Relaxed point defects in Cu3Al15TeS23 (P1)

Each is one defect in a periodic cell, named by the atoms that it adds and removes. Nearby atoms may have rearranged, and its site needn't be the most stable one. Unless it was free, the lattice is the bulk crystal's, which may come from another functional.

One S vacancy (Al30Cu6S45Te2, charge -2), loosely relaxed in r2SCAN+rVV10:
83
Lattice="-5.2753 0.0019 10.441 -7.8166 7.8865 -5.1893 -7.8641 -7.9258 -5.2029" pbc="T T T"
Te -14.138 1.114 -8.823
Al -10.859 2.3 -7.055
S -11.769 -3.953 -6.529
S -14.445 -1.372 -6.491
Al -10.215 0.222 -5.594
Al -12.954 2.779 -5.569
Al -10.415 -5.296 -5.188
Al -13.027 -2.562 -5.202
Al -15.781 0.034 -5.207
Cu -7.767 -2.771 -5.125
Cu -7.871 2.696 -5.088
Al -10.399 5.179 -5.12
S -11.712 -1.162 -4.057
S -14.309 1.394 -4.1
S -9.287 -3.962 -3.85
S -16.929 -1.326 -3.855
S -6.471 -1.344 -3.827
S -9.209 1.283 -3.842
S -11.86 3.98 -3.839
S -6.435 3.997 -3.824
S -9.224 6.561 -3.838
Al -7.935 -0.095 -2.685
Al -13.027 0.125 -2.704
Al -7.893 5.217 -2.656
Al -18.317 -0.093 -2.614
Al -8.037 -5.232 -2.51
S -9.253 -1.357 -1.393
S -14.355 -1.286 -1.382
S -16.945 1.287 -1.357
S -6.519 1.294 -1.393
S -9.173 3.925 -1.37
S -9.293 -6.625 -1.301
S -11.79 -3.916 -1.339
S -6.754 -3.774 -1.319
S -3.943 -1.312 -1.28
S -11.858 1.413 -1.341
S -14.437 3.982 -1.242
Cu -10.675 -0.098 -0.102
Al -7.841 2.704 -0.116
Al -13.04 -2.633 -0.022
Al -8.067 -2.558 0.028
Al -15.629 0.032 -0.001
Al -5.287 0.005 -0.011
Cu -10.533 -5.268 0.096
Al -13.126 2.57 0.104
Cu -10.454 5.236 0.06
S -14.42 -3.998 1.286
S -16.931 -1.351 1.306
S -6.584 -1.287 1.33
S -3.969 1.32 1.317
S -6.486 4.001 1.272
S -11.866 -6.618 1.433
S -9.162 -3.916 1.397
S -11.907 -1.36 1.375
S -14.515 1.33 1.393
S -11.902 3.958 1.365
Te -9.051 1.142 1.467
Al -10.586 -2.703 2.599
Al -15.627 -2.628 2.672
Al -5.262 -2.576 2.69
Al -10.682 2.653 2.691
Al -5.214 2.702 2.651
S -11.755 6.51 3.845
S -11.793 -4.064 3.878
S -14.29 -1.448 3.911
S -3.971 -1.256 3.911
S -14.553 3.881 3.949
S -9.218 3.981 3.932
S -9.251 -1.357 3.979
S -11.898 1.299 3.969
S -6.525 1.345 3.958
Al -10.408 -5.188 5.186
Al -10.644 -0.007 5.234
Al -7.921 2.646 5.211
Cu -13.135 7.768 5.196
Al -7.944 -2.665 5.325
Al -5.168 -0.004 5.294
Al -10.552 5.312 5.258
S -9.21 1.319 6.53
S -9.145 -4.005 6.62
S -6.606 -1.288 6.582
Al -7.887 0.052 7.909
S -6.585 1.364 9.112

One S vacancy (Al30Cu6S45Te2, charge -1, atomic moments summing to 0.4 μB), relaxed in r2SCAN+rVV10:
83
Lattice="-5.2753 0.0019 10.441 -7.8166 7.8865 -5.1893 -7.8641 -7.9258 -5.2029" pbc="T T T"
Te -14.131 1.111 -8.831
S -11.765 -3.947 -6.524
S -14.442 -1.377 -6.501
Al -12.934 2.688 -5.528
Al -10.315 0.189 -5.437
Al -10.41 -5.294 -5.179
Al -13.048 -2.582 -5.203
Al -15.797 0.016 -5.226
Cu -7.899 2.672 -5.126
Al -10.391 5.205 -5.138
S -14.297 1.373 -4.109
S -11.742 -1.17 -4.018
S -9.271 -3.945 -3.862
S -16.922 -1.331 -3.851
S -11.829 3.934 -3.881
S -6.484 -1.334 -3.837
S -9.24 1.314 -3.821
S -6.459 3.974 -3.842
S -9.224 6.562 -3.838
Al -7.932 -0.086 -2.681
Al -7.897 5.204 -2.662
Al -18.32 -0.092 -2.626
Al -13.058 0.121 -2.648
Al -8.026 -5.23 -2.526
S -9.226 -1.382 -1.401
S -16.949 1.297 -1.356
S -6.519 1.298 -1.393
S -9.175 3.922 -1.365
S -9.287 -6.613 -1.311
S -11.792 -3.898 -1.339
S -6.676 -3.824 -1.324
S -14.38 -1.284 -1.344
S -3.938 -1.303 -1.29
S -11.877 1.407 -1.301
S -14.432 3.959 -1.229
Cu -10.658 -0.124 -0.111
Al -7.842 2.703 -0.109
Al -13.039 -2.636 0.001
Al -8.023 -2.586 0.014
Al -15.68 0.023 0.021
Al -5.281 0.01 -0.009
Cu -10.53 -5.259 0.084
Al -13.124 2.587 0.145
Cu -10.453 5.231 0.067
S -14.418 -3.987 1.316
S -16.974 -1.352 1.319
S -6.563 -1.316 1.322
S -3.964 1.321 1.321
S -6.5 4.007 1.287
S -11.86 -6.616 1.417
S -9.142 -3.924 1.387
S -11.903 -1.352 1.387
S -14.551 1.324 1.449
S -11.897 3.963 1.395
Te -9.038 1.123 1.461
Al -10.565 -2.699 2.586
Al -15.645 -2.612 2.674
Al -5.248 -2.613 2.675
Al -10.657 2.645 2.694
Al -5.21 2.707 2.655
Al -16.046 2.4 3.171
S -11.755 6.516 3.842
S -11.807 -4.032 3.869
S -14.36 -1.345 3.908
S -3.966 -1.285 3.897
S -14.53 3.916 3.917
S -9.208 3.982 3.938
S -9.238 -1.359 3.983
S -11.889 1.292 3.962
S -6.518 1.35 3.963
Al -10.442 -5.189 5.165
Al -10.632 -0.004 5.235
Al -7.909 2.652 5.224
Al -10.571 5.295 5.249
Cu -13.141 7.762 5.189
Cu -13.073 -2.708 5.274
Al -7.922 -2.647 5.323
Al -5.156 -0.01 5.279
S -9.205 1.322 6.532
S -9.174 -3.983 6.613
S -6.591 -1.287 6.584
Al -7.872 0.064 7.905
S -6.576 1.373 9.117

One Te vacancy (Al30Cu6S46Te, charge +2), relaxed in r2SCAN+rVV10:
83
Lattice="-5.2753 0.0019 10.441 -7.8166 7.8865 -5.1893 -7.8641 -7.9258 -5.2029" pbc="T T T"
S -14.408 -1.298 -6.55
S -11.796 -3.956 -6.5
S -11.807 1.32 -6.517
Al -10.44 -5.318 -5.179
Al -13.11 -2.6 -5.216
Al -15.793 -0.069 -5.182
Al -10.388 -0.012 -5.166
Al -13.134 2.609 -5.167
Al -10.405 5.241 -5.16
Cu -7.879 2.63 -5.119
S -9.131 -4.015 -3.957
S -11.806 -1.31 -3.875
S -14.455 1.296 -3.878
S -11.807 3.92 -3.865
S -16.926 -1.391 -3.812
S -6.447 -1.351 -3.839
S -9.231 1.283 -3.8
S -6.476 3.972 -3.839
S -9.261 6.58 -3.81
Al -18.358 -0.122 -2.684
Al -7.891 -0.106 -2.67
Al -7.888 5.219 -2.656
Al -13.093 0.028 -2.529
Al -8.594 -4.828 -2.005
S -9.272 -6.802 -1.407
S -9.157 -1.485 -1.402
S -6.518 1.302 -1.404
S -9.179 3.936 -1.382
S -11.798 -3.927 -1.347
S -6.637 -3.938 -1.274
S -14.423 -1.358 -1.27
S -3.957 -1.309 -1.308
S -16.945 1.206 -1.325
S -11.81 1.352 -1.336
S -14.396 3.97 -1.243
Cu -10.376 -5.284 -0.062
Cu -10.602 -0.2 -0.127
Al -7.871 2.689 -0.127
Al -13.047 -2.694 0.042
Al -5.273 0.037 -0.021
Al -7.916 -2.54 0.088
Al -15.679 -0.046 0.093
Al -12.989 2.616 0.073
Cu -10.444 5.225 0.064
S -3.965 1.324 1.333
S -6.552 4 1.276
S -11.788 -6.557 1.36
S -14.464 -3.972 1.357
S -9.13 -3.918 1.374
S -17.063 -1.29 1.381
S -11.926 -1.343 1.374
S -6.516 -1.28 1.366
Te -9.045 1.106 1.449
S -14.398 1.304 1.382
S -11.881 3.985 1.405
Al -10.583 -2.661 2.543
Al -5.255 2.706 2.632
Al -15.717 -2.596 2.699
Al -5.194 -2.581 2.696
Al -10.646 2.636 2.694
Al -15.66 2.652 2.724
S -11.826 -4.036 3.854
S -14.432 -1.279 3.911
S -9.235 -1.344 3.935
S -3.936 -1.26 3.923
S -11.906 1.28 3.937
S -14.421 4.007 3.927
S -9.218 3.995 3.94
S -11.743 6.594 3.911
S -6.544 1.363 3.963
Al -10.1 -4.932 4.773
Cu -13.046 -2.592 5.222
Al -10.64 0.011 5.22
Al -7.932 2.663 5.234
Al -7.837 -2.534 5.252
Al -5.145 0.049 5.255
Al -10.575 5.288 5.264
S -9.18 -3.915 6.537
S -9.24 1.331 6.522
S -6.56 -1.247 6.583
Al -7.903 0.084 7.877
S -6.588 1.401 9.073
Cu -5.651 -0.354 10.12

One Te vacancy (Al30Cu6S46Te, charge -2), loosely relaxed in r2SCAN+rVV10:
83
Lattice="-5.2753 0.0019 10.441 -7.8166 7.8865 -5.1893 -7.8641 -7.9258 -5.2029" pbc="T T T"
S -11.799 -3.931 -6.489
S -14.368 -1.272 -6.53
S -11.769 1.416 -6.459
Al -15.787 0.066 -5.252
Al -10.388 -5.278 -5.18
Cu -7.898 -2.679 -5.206
Al -13.093 -2.575 -5.205
Al -10.414 0.032 -5.174
Cu -7.852 2.637 -5.093
Al -13.08 2.728 -5.123
Al -10.316 5.305 -5.148
S -6.509 -1.353 -3.877
S -16.905 -1.26 -3.864
S -11.803 -1.289 -3.853
S -14.406 1.349 -3.873
S -9.068 6.677 -3.937
S -9.222 -4.004 -3.835
S -9.218 1.287 -3.791
S -11.715 3.998 -3.798
S -6.437 3.989 -3.829
Al -7.522 -5.283 -2.888
Al -7.895 -0.118 -2.652
Al -7.835 5.303 -2.688
Al -18.319 -0.065 -2.555
Al -13.118 0.046 -2.526
S -8.972 -6.511 -1.505
S -9.159 -1.435 -1.36
S -6.502 1.296 -1.389
S -9.11 4 -1.393
S -11.802 -3.923 -1.3
S -3.95 -1.311 -1.277
S -11.819 1.317 -1.292
S -14.39 3.979 -1.259
S -6.512 -3.846 -1.22
S -14.435 -1.309 -1.236
S -17.179 1.316 -1.128
Cu -10.351 -5.35 -0.064
Cu -10.627 -0.234 -0.051
Al -7.842 2.713 -0.131
Al -5.269 0.018 0.015
Al -15.784 0.064 0.039
Cu -10.395 5.302 0.042
Al -13.067 -2.695 0.064
Al -7.96 -2.66 0.053
Al -13.046 2.609 0.055
S -3.967 1.347 1.321
S -11.846 3.972 1.322
S -6.523 4.006 1.285
S -11.765 -6.589 1.355
S -14.511 -3.965 1.365
S -9.131 -3.986 1.388
S -11.882 -1.456 1.442
S -17.094 -1.281 1.351
S -6.552 -1.293 1.36
S -14.445 1.34 1.384
Te -9.041 1.137 1.451
Al -10.601 -2.873 2.671
Al -15.757 -2.56 2.686
Al -5.211 -2.549 2.707
Al -10.657 2.666 2.687
Al -5.215 2.716 2.661
Al -15.725 2.806 2.659
S -11.757 6.359 3.695
S -11.924 -4.08 3.946
S -9.257 -1.412 3.926
S -14.484 -1.247 3.91
S -3.925 -1.217 3.902
S -11.917 1.293 3.916
S -9.206 3.989 3.928
S -6.523 1.371 3.98
S -14.391 3.997 3.969
Cu -12.947 -7.824 4.962
Al -10.665 -0.056 5.152
Al -7.941 2.651 5.229
Al -10.588 5.31 5.221
Al -11.554 -5.953 5.313
Al -7.955 -2.672 5.314
Al -5.141 0.03 5.296
S -9.29 1.294 6.446
S -6.626 -1.245 6.535
S -9.246 -3.92 6.564
Al -7.97 0.066 7.843
S -6.701 1.397 9.003

One Te vacancy (Al30Cu6S46Te, charge +1, atomic moments summing to 0.4 μB), loosely relaxed in r2SCAN+rVV10:
83
Lattice="-5.2753 0.0019 10.441 -7.8166 7.8865 -5.1893 -7.8641 -7.9258 -5.2029" pbc="T T T"
S -11.784 -3.958 -6.498
S -14.404 -1.299 -6.541
S -11.799 1.309 -6.504
Al -10.425 -5.329 -5.179
Al -13.101 -2.602 -5.215
Al -15.795 -0.062 -5.175
Al -10.388 -0.008 -5.161
Al -13.13 2.604 -5.174
Al -10.399 5.234 -5.166
Cu -7.875 2.636 -5.098
S -9.135 -4.019 -3.948
S -11.81 -1.309 -3.867
S -14.45 1.297 -3.878
S -11.799 3.915 -3.872
S -16.932 -1.387 -3.815
S -6.446 -1.339 -3.846
S -9.224 1.28 -3.788
S -6.463 3.98 -3.828
S -9.255 6.577 -3.813
Al -18.34 -0.105 -2.651
Al -7.884 -0.112 -2.665
Al -7.881 5.225 -2.654
Al -13.1 0.03 -2.52
Al -8.636 -4.784 -1.958
S -9.259 -6.801 -1.412
S -9.144 -1.492 -1.394
S -6.511 1.298 -1.395
S -9.175 3.941 -1.385
S -11.805 -3.931 -1.342
S -6.641 -3.935 -1.261
S -14.424 -1.361 -1.265
S -3.956 -1.315 -1.306
S -16.949 1.196 -1.323
S -11.805 1.346 -1.334
S -14.359 3.945 -1.265
Cu -10.389 -5.299 -0.059
Cu -10.6 -0.208 -0.13
Al -7.867 2.695 -0.131
Al -5.267 0.024 -0.015
Al -13.044 -2.685 0.051
Al -7.912 -2.551 0.109
Al -15.698 -0.026 0.077
Al -12.993 2.619 0.067
Cu -10.445 5.232 0.059
S -3.966 1.323 1.335
S -6.546 4 1.276
S -11.803 -6.591 1.357
S -14.459 -3.972 1.361
S -9.154 -3.917 1.365
S -17.057 -1.294 1.384
S -11.913 -1.346 1.374
S -6.507 -1.285 1.382
Te -9.042 1.112 1.437
S -14.417 1.322 1.377
S -11.87 3.98 1.399
Al -10.597 -2.667 2.606
Al -5.257 2.7 2.639
Al -15.707 -2.59 2.702
Al -5.175 -2.595 2.711
Al -10.643 2.639 2.695
Al -15.686 2.684 2.722
S -11.842 -4.053 3.864
S -14.43 -1.273 3.922
S -9.258 -1.262 3.921
S -3.924 -1.247 3.914
S -11.918 1.301 3.938
S -14.407 4.001 3.941
S -9.209 3.991 3.946
S -11.749 6.559 3.887
S -6.543 1.357 3.967
Al -9.846 -4.67 4.564
Al -7.992 -2.66 5.188
Cu -13.04 -2.606 5.221
Al -10.644 0.036 5.218
Al -7.926 2.659 5.242
Al -5.174 0.001 5.271
Al -10.568 5.293 5.264
S -6.644 -1.304 6.506
S -9.243 1.346 6.537
S -9.253 -3.918 6.658
Al -7.9 0.051 7.848
S -6.595 1.374 9.06
Cu -5.65 -0.381 10.099

One Te vacancy (Al30Cu6S46Te, charge -1, atomic moments summing to 0.4 μB), loosely relaxed in r2SCAN+rVV10:
83
Lattice="-5.2753 0.0019 10.441 -7.8166 7.8865 -5.1893 -7.8641 -7.9258 -5.2029" pbc="T T T"
S -11.788 -3.927 -6.488
S -14.363 -1.278 -6.528
S -11.785 1.348 -6.473
Al -10.397 -5.286 -5.182
Cu -7.862 -2.706 -5.201
Al -13.094 -2.583 -5.19
Al -15.78 0.041 -5.242
Al -10.396 0.021 -5.158
Al -13.087 2.696 -5.158
Al -10.327 5.311 -5.155
Cu -7.865 2.646 -5.113
S -6.495 -1.36 -3.872
S -16.919 -1.278 -3.852
S -14.408 1.341 -3.868
S -9.078 6.683 -3.926
S -9.198 -4.026 -3.842
S -11.803 -1.291 -3.844
S -9.217 1.302 -3.789
S -11.738 3.984 -3.828
S -6.455 3.994 -3.836
Al -7.618 -5.425 -2.956
Al -7.892 -0.112 -2.664
Al -7.847 5.298 -2.674
Al -18.327 -0.058 -2.594
Al -13.1 0.063 -2.512
S -9.012 -6.58 -1.508
S -9.168 -1.441 -1.401
S -6.509 1.309 -1.402
S -9.134 4.004 -1.387
S -11.808 -3.913 -1.32
S -6.535 -3.945 -1.312
S -3.941 -1.298 -1.293
S -11.804 1.349 -1.286
S -14.404 3.958 -1.251
S -14.445 -1.289 -1.238
S -17.187 1.331 -1.141
Cu -10.385 -5.342 -0.075
Cu -10.614 -0.223 -0.077
Al -7.853 2.715 -0.134
Al -7.966 -2.707 -0.035
Al -5.285 0.018 -0.005
Cu -10.429 5.292 0.049
Al -13.058 -2.677 0.052
Al -15.781 0.066 0.057
Al -13.033 2.626 0.076
S -11.785 -6.599 1.326
S -14.498 -3.96 1.347
S -6.564 -1.347 1.291
S -3.974 1.333 1.319
S -6.538 4.006 1.293
S -9.125 -4 1.356
S -11.875 -1.43 1.424
S -17.077 -1.276 1.376
Te -9.036 1.131 1.447
S -14.431 1.332 1.397
S -11.86 3.997 1.373
Al -10.577 -2.846 2.623
Al -15.724 -2.562 2.695
Al -5.237 -2.569 2.686
Al -10.646 2.659 2.687
Al -5.225 2.71 2.658
Al -15.746 2.75 2.678
S -11.903 -4.09 3.899
S -9.261 -1.404 3.926
S -14.454 -1.261 3.933
S -3.95 -1.236 3.879
S -11.898 1.296 3.931
S -14.419 4.002 3.936
S -9.23 4.021 3.937
S -11.807 6.582 3.875
S -6.544 1.365 3.969
Cu -12.917 -7.635 5.241
Al -10.649 -0.043 5.181
Al -7.947 2.667 5.222
Al -10.602 5.338 5.243
Al -7.996 -2.699 5.295
Al -5.169 0.002 5.274
Al -11.265 -5.713 5.38
S -9.303 -4.017 6.531
S -6.638 -1.29 6.536
S -9.252 1.306 6.484
Al -7.907 0.07 7.861
S -6.621 1.39 9.06

One Al vacancy (Al29Cu6S46Te2, charge -3), relaxed in r2SCAN+rVV10:
83
Lattice="-5.2753 0.0019 10.441 -7.8166 7.8865 -5.1893 -7.8641 -7.9258 -5.2029" pbc="T T T"
Te -14.206 1.069 -8.951
S -11.823 -3.973 -6.487
S -14.412 -1.36 -6.449
S -11.712 1.342 -6.403
Al -10.481 -5.18 -5.239
Al -12.987 -2.672 -5.199
Cu -7.911 -2.521 -5.198
Al -10.222 -0.068 -5.152
Al -15.808 -0.039 -5.199
Al -13.108 2.627 -5.188
Al -10.375 5.243 -5.17
Cu -7.866 2.639 -5.104
S -9.24 -3.944 -3.861
S -14.429 1.311 -3.894
S -11.793 3.948 -3.855
S -6.459 4.019 -3.888
S -16.962 -1.35 -3.827
S -11.792 -1.272 -3.849
S -6.43 -1.325 -3.815
S -9.23 6.553 -3.823
S -9.202 1.338 -3.729
Al -7.853 -0.062 -2.653
Al -8.034 -5.284 -2.583
Al -18.363 -0.091 -2.62
Al -7.836 5.23 -2.649
Al -13.096 0.016 -2.539
S -9.144 -1.407 -1.41
S -16.968 1.316 -1.389
S -6.476 1.322 -1.364
S -9.129 3.944 -1.358
S -9.257 -6.624 -1.277
S -11.807 -3.897 -1.344
S -6.606 -3.939 -1.286
S -14.424 -1.314 -1.288
S -3.939 -1.301 -1.297
S -11.836 1.383 -1.347
S -14.41 3.983 -1.27
Cu -10.634 -0.178 -0.141
Al -7.802 2.73 -0.079
Al -7.975 -2.622 0.005
Al -15.828 -0.081 0.039
Al -5.227 0.057 0.014
Cu -10.546 -5.245 0.062
Al -13.154 -2.779 0.077
Al -13.055 2.593 0.065
Cu -10.443 5.221 0.06
S -14.479 -3.992 1.335
S -16.962 -1.384 1.337
S -11.918 -1.384 1.317
S -6.53 -1.317 1.297
S -14.469 1.303 1.326
S -11.866 -6.592 1.412
S -9.139 -3.918 1.379
Te -9.062 1.127 1.417
S -3.927 1.321 1.365
S -11.89 3.948 1.37
S -6.531 4.012 1.354
Al -10.604 -2.686 2.547
Al -5.221 -2.567 2.676
Al -15.701 2.646 2.701
Al -10.642 2.649 2.714
Al -5.214 2.69 2.666
S -11.785 6.479 3.794
S -11.844 -3.943 3.888
S -14.502 -1.287 3.895
S -9.251 -1.326 3.922
S -3.957 -1.268 3.922
S -11.911 1.281 3.926
S -6.551 1.312 3.915
S -14.427 3.993 3.908
S -9.228 3.976 3.917
Al -10.515 -5.215 5.084
Cu -13.21 7.735 5.107
Al -7.913 -2.575 5.232
Al -10.64 0.017 5.22
Al -7.844 2.731 5.235
Al -5.176 0.048 5.259
Al -10.488 5.397 5.273
S -9.184 -3.927 6.517
S -9.212 1.336 6.472
S -6.62 -1.254 6.55
Al -7.908 0.122 7.877
S -6.627 1.384 9.117

One Al vacancy (Al29Cu6S46Te2, charge -2, atomic moments summing to 0.7 μB), loosely relaxed in r2SCAN+rVV10:
83
Lattice="-5.2753 0.0019 10.441 -7.8166 7.8865 -5.1893 -7.8641 -7.9258 -5.2029" pbc="T T T"
Te -14.195 1.069 -8.954
S -11.698 -3.833 -6.489
S -14.419 -1.361 -6.454
S -11.706 1.331 -6.422
Al -10.469 -5.181 -5.238
Al -13.012 -2.666 -5.2
Cu -7.962 -2.511 -5.163
Al -15.817 -0.042 -5.199
Al -13.1 2.619 -5.175
Al -10.376 5.245 -5.171
Al -10.31 -0.047 -5.109
Cu -7.842 2.665 -5.105
S -14.433 1.31 -3.895
S -11.789 3.943 -3.855
S -6.448 4.019 -3.869
S -9.222 -3.958 -3.825
S -16.964 -1.354 -3.829
S -11.802 -1.283 -3.829
S -6.45 -1.331 -3.828
S -9.18 1.319 -3.765
S -9.233 6.56 -3.829
Al -7.85 5.23 -2.655
Al -7.994 -5.303 -2.552
Al -18.372 -0.096 -2.627
Al -7.85 -0.058 -2.625
Al -13.108 0.033 -2.525
S -11.804 -3.892 -1.354
S -9.15 -1.404 -1.403
S -16.972 1.32 -1.405
S -6.466 1.337 -1.366
S -9.14 3.936 -1.368
S -9.261 -6.622 -1.279
S -6.587 -3.939 -1.273
S -14.426 -1.322 -1.3
S -3.935 -1.297 -1.304
S -11.828 1.385 -1.346
S -14.405 3.979 -1.272
Cu -10.641 -0.179 -0.13
Al -7.827 2.722 -0.081
Al -7.966 -2.617 0.01
Al -15.83 -0.075 0.017
Al -5.225 0.051 0.011
Cu -10.55 -5.242 0.057
Al -13.157 -2.783 0.068
Al -13.056 2.591 0.064
Cu -10.446 5.217 0.059
S -14.481 -4 1.323
S -16.953 -1.378 1.326
S -11.932 -1.387 1.325
S -6.525 -1.315 1.303
S -14.475 1.294 1.331
S -3.925 1.341 1.342
S -6.531 4.002 1.33
S -11.867 -6.588 1.409
S -9.135 -3.919 1.372
Te -9.066 1.116 1.425
S -11.897 3.945 1.372
Al -10.597 -2.689 2.536
Al -5.211 -2.565 2.681
Al -10.657 2.636 2.705
Al -15.699 2.666 2.681
Al -5.215 2.692 2.666
S -11.788 6.478 3.799
S -11.842 -3.944 3.885
S -14.521 -1.366 3.937
S -9.251 -1.332 3.919
S -3.947 -1.262 3.921
S -11.929 1.259 3.932
S -6.55 1.311 3.907
S -14.426 3.991 3.91
S -9.247 3.962 3.917
Al -10.511 -5.225 5.082
Cu -13.21 7.739 5.105
Al -7.903 -2.575 5.23
Al -10.619 0.017 5.215
Al -7.853 2.723 5.224
Al -5.173 0.049 5.255
Al -10.49 5.395 5.272
S -9.195 -3.918 6.51
S -6.609 -1.257 6.549
S -9.217 1.335 6.483
Al -7.894 0.118 7.874
S -6.622 1.394 9.115

One interstitial S atom (Al30Cu6S47Te2, charge -2), relaxed in r2SCAN+rVV10:
85
Lattice="-5.2753 0.0019 10.441 -7.8166 7.8865 -5.1893 -7.8641 -7.9258 -5.2029" pbc="T T T"
Te -14.094 1.006 -8.827
S -12.017 -0.955 -6.707
S -11.734 -4.136 -6.476
S -14.861 -1.553 -6.319
S -11.506 1.835 -6.285
Al -12.911 -2.47 -5.318
Al -10.395 -0.272 -5.277
Al -10.379 -5.349 -5.154
Al -10.395 5.245 -5.187
Cu -7.895 7.749 -5.196
Cu -7.705 -2.762 -5.081
Al -15.944 -0.036 -5.129
Al -13.125 2.744 -5.148
Cu -7.914 2.667 -5.12
S -14.343 1.228 -3.962
S -9.232 1.182 -3.919
S -9.188 -4.035 -3.822
S -6.409 -1.344 -3.794
S -11.809 4.023 -3.799
S -6.506 4.008 -3.832
S -9.309 6.573 -3.812
S -17.056 -1.354 -3.736
S -11.648 -1.475 -3.612
Al -7.89 -0.081 -2.685
Al -8.05 5.144 -2.655
Al -18.426 -0.063 -2.578
Al -12.964 -0.008 -2.595
Al -7.97 -5.337 -2.498
S -9.161 -1.41 -1.41
S -14.351 -1.295 -1.356
S -6.515 1.328 -1.404
S -16.975 1.364 -1.429
S -11.804 1.396 -1.357
S -9.295 3.784 -1.396
S -11.849 -3.949 -1.28
S -6.624 -3.885 -1.268
S -3.965 -1.297 -1.311
S -14.392 4.016 -1.294
S -9.311 -6.588 -1.235
Cu -10.624 -0.161 -0.139
Al -15.702 0.042 -0.135
Al -7.832 2.748 -0.105
Al -7.988 -2.586 0.02
Al -5.271 0.06 -0.019
Al -13.04 2.611 0.023
Cu -10.559 -5.233 0.136
Al -13.124 -2.7 0.05
Cu -10.449 5.19 0.063
S -16.854 -1.506 0.887
S -6.456 4.028 1.222
S -11.9 -1.376 1.334
S -6.545 -1.28 1.31
S -14.476 1.351 1.314
S -14.519 -3.943 1.384
S -9.121 -3.909 1.39
Te -9.028 1.104 1.42
S -3.962 1.294 1.369
S -11.903 3.933 1.377
S -11.914 -6.551 1.458
Al -10.588 -2.706 2.561
Al -5.254 2.727 2.625
Al -5.205 -2.486 2.7
Al -10.671 2.562 2.652
Al -15.598 2.883 2.657
Al -15.818 -2.443 2.86
S -11.874 6.517 3.806
S -11.79 -4.05 3.872
S -14.143 -1.413 3.935
S -9.274 -1.295 3.891
S -11.936 1.269 3.94
S -9.283 3.906 3.878
S -14.285 4.179 3.876
S -3.945 -1.214 3.967
S -6.567 1.377 3.957
Al -10.652 5.262 5.141
Al -10.478 -5.246 5.163
Al -7.908 -2.534 5.171
Al -10.655 0.006 5.223
Al -7.929 2.708 5.243
Al -5.181 0.086 5.279
S -9.176 -3.834 6.485
S -6.622 -1.242 6.519
S -9.231 1.331 6.508
Al -7.902 0.085 7.884
S -6.569 1.315 9.123

One interstitial S atom (Al30Cu6S47Te2, charge -1, atomic moments summing to 0.8 μB), relaxed in r2SCAN+rVV10:
85
Lattice="-5.2753 0.0019 10.441 -7.8166 7.8865 -5.1893 -7.8641 -7.9258 -5.2029" pbc="T T T"
Te -14.099 1.016 -8.85
S -12.035 -1.026 -6.709
S -11.742 -4.183 -6.465
S -14.757 -1.541 -6.318
S -11.535 1.797 -6.287
Cu -7.808 -2.704 -5.167
Al -12.874 -2.545 -5.248
Al -10.474 -0.145 -5.205
Al -10.387 5.257 -5.179
Cu -7.891 7.73 -5.217
Al -10.364 -5.387 -5.148
Al -15.907 -0.018 -5.129
Cu -7.906 2.674 -5.128
Al -13.122 2.766 -5.121
S -14.34 1.249 -3.943
S -9.227 1.231 -3.883
S -9.192 -4.039 -3.824
S -6.476 -1.338 -3.839
S -11.786 4.024 -3.786
S -6.47 4 -3.85
S -9.279 6.575 -3.806
S -17.015 -1.349 -3.749
S -11.647 -1.433 -3.598
Al -7.907 -0.071 -2.661
Al -7.99 5.152 -2.677
Al -18.406 -0.062 -2.598
Al -12.98 0.015 -2.558
Al -7.955 -5.329 -2.49
S -9.173 -1.415 -1.4
S -6.506 1.32 -1.4
S -16.982 1.379 -1.43
S -9.238 3.835 -1.378
S -11.835 -3.941 -1.276
S -6.616 -3.876 -1.261
S -14.363 -1.295 -1.348
S -3.964 -1.301 -1.312
S -11.793 1.408 -1.343
S -14.396 4.012 -1.292
S -9.291 -6.598 -1.246
Cu -10.635 -0.169 -0.124
Al -15.704 0.06 -0.132
Al -7.817 2.734 -0.095
Al -13.122 -2.696 0.048
Al -7.988 -2.581 0.033
Al -5.266 0.049 -0.009
Al -13.036 2.626 0.029
Cu -10.538 -5.241 0.126
Cu -10.434 5.208 0.065
S -16.87 -1.503 0.873
S -6.542 -1.283 1.322
S -14.477 1.357 1.321
S -6.446 4.011 1.253
S -11.899 -6.55 1.448
S -14.52 -3.973 1.369
S -9.127 -3.907 1.396
S -11.933 -1.362 1.357
Te -9.023 1.098 1.417
S -3.948 1.276 1.381
S -11.891 3.947 1.374
Al -10.591 -2.69 2.552
Al -10.673 2.557 2.638
Al -5.233 2.706 2.649
Al -5.2 -2.489 2.711
Al -15.604 2.874 2.661
Al -15.873 -2.548 2.761
S -11.863 6.517 3.779
S -11.828 -4.017 3.862
S -14.315 -1.38 3.923
S -9.281 -1.298 3.896
S -11.949 1.269 3.929
S -9.267 3.894 3.856
S -14.295 4.168 3.883
S -3.929 -1.217 3.966
S -6.556 1.355 3.955
Al -10.494 -5.227 5.149
Al -10.645 5.248 5.099
Al -7.909 -2.536 5.175
Al -10.663 0.013 5.213
Al -7.938 2.675 5.222
Al -5.17 0.071 5.285
S -9.187 -3.838 6.489
S -6.616 -1.254 6.523
S -9.24 1.32 6.51
Al -7.897 0.074 7.878
S -6.555 1.307 9.109
